Relaxed crystal structures

Mo3Si (P42/nbc), relaxed in r2SCAN:
{"group": "P4_2/nbc", "origin": 2, "cell": {"a": 9.834, "c": 4.923}, "sites": [["Mo", "8h", 0.5993, 0.25, 0], ["Mo", "8j", 0.0386, 0.0386, 0.25], ["Mo", "8j", 0.6624, 0.6624, 0.25], ["Si", "8i", 0.5442, 0.25, 0.5]]}
